Relaxed surfaces of FePtKO4 (P2/c)

Miller indices refer to the conventional cell with roughly a = 6.6 Å, b = 6.1 Å, c = 5.3 Å, beta = 105.6°. A slab's termination, or an adsorbate's site, needn't be the most stable one. Unless it was free, the lattice is the bulk crystal's, which may come from another functional.

A (100) slab (8 Fe, 8 K, 32 O and 8 Pt atoms), relaxed in r2SCAN+U:
56
Lattice="5.3161 0 0 0 12.1668 0 0 0 28.264" pbc="T T F"
K 4.543 4.574 8.143
K 4.543 10.657 8.143
O 3.637 0.035 9.932
O 3.637 6.119 9.932
O 0.975 1.572 9.966
O 3.644 3.078 9.968
O 0.986 4.602 9.962
O 0.975 7.655 9.966
O 3.644 9.161 9.968
O 0.986 10.686 9.962
Pt 2.742 1.546 10.948
Pt 2.742 7.63 10.948
Fe 0.093 0.026 10.997
Pt 0.089 3.09 10.981
Fe 2.747 4.659 11.016
Fe 0.093 6.109 10.997
Pt 0.089 9.174 10.981
Fe 2.747 10.743 11.016
O 1.863 0.064 12.032
O 4.498 1.572 11.975
O 1.853 3.057 11.99
O 4.514 4.602 12.009
O 1.863 6.147 12.032
O 4.498 7.656 11.975
O 1.853 9.14 11.99
O 4.514 10.686 12.009
K 0.825 4.547 14.107
K 0.825 10.631 14.107
K 2.947 1.536 14.157
K 2.947 7.619 14.157
O 1.909 6.019 16.232
O 1.909 12.103 16.232
O 4.574 1.481 16.255
O 1.919 3.026 16.275
O 4.59 4.511 16.289
O 4.574 7.564 16.255
O 1.919 9.11 16.275
O 4.59 10.594 16.289
Fe 1.024 1.424 17.248
Fe 1.024 7.507 17.248
Pt 3.683 2.993 17.283
Pt 1.029 4.537 17.316
Fe 3.679 6.057 17.267
Pt 3.683 9.077 17.283
Pt 1.029 10.62 17.316
Fe 3.679 12.141 17.267
O 2.785 1.481 18.302
O 0.127 3.005 18.296
O 2.796 4.511 18.298
O 0.134 6.048 18.332
O 2.785 7.565 18.302
O 0.127 9.089 18.296
O 2.796 10.595 18.298
O 0.134 12.131 18.332
K 4.545 1.509 20.122
K 4.545 7.593 20.122

A (100) slab (8 Fe, 8 K, 32 O and 8 Pt atoms), relaxed in r2SCAN+U with the first 20 atoms held:
56
Lattice="5.3161 0 0 0 12.1668 0 0 0 26.1294" pbc="T T F"
Fe 5.244 0.718 10.956
Pt 2.586 2.265 10.956
Pt 5.244 3.818 10.956
Fe 2.586 5.365 10.956
Fe 5.244 6.802 10.956
Pt 2.586 8.348 10.956
Pt 5.244 9.902 10.956
Fe 2.586 11.449 10.956
O 1.692 0.756 11.997
O 4.351 2.298 11.957
O 1.693 3.785 11.957
O 4.35 5.327 11.997
O 1.692 6.84 11.997
O 4.351 8.382 11.957
O 1.693 9.868 11.957
O 4.35 11.41 11.997
K 3.215 1.341 14.132
K 0.557 4.742 14.132
K 3.215 7.425 14.132
K 0.557 10.825 14.132
K 1.996 1.397 7.904
K 4.655 4.685 7.904
K 1.997 7.481 7.904
K 4.655 10.77 7.904
O 3.484 0.754 9.887
O 0.816 2.303 9.937
O 3.474 3.78 9.937
O 0.826 5.33 9.887
O 3.484 6.837 9.887
O 0.816 8.387 9.937
O 3.474 9.864 9.937
O 0.826 11.413 9.887
O 4.744 0.752 16.18
O 2.037 2.294 16.183
O 4.695 3.79 16.183
O 2.086 5.332 16.181
O 4.744 6.835 16.181
O 2.037 8.377 16.183
O 4.695 9.873 16.183
O 2.086 11.415 16.18
Pt 3.816 2.267 17.184
Pt 1.158 3.816 17.184
Pt 3.816 8.351 17.184
Pt 1.158 9.899 17.184
Fe 1.15 0.737 17.291
Fe 3.808 5.347 17.293
Fe 1.15 6.82 17.293
Fe 3.808 11.43 17.291
O 2.927 0.792 18.168
O 0.254 2.319 18.154
O 2.912 3.764 18.155
O 0.269 5.291 18.17
O 2.927 6.876 18.17
O 0.254 8.403 18.155
O 2.912 9.848 18.154
O 0.269 11.374 18.168
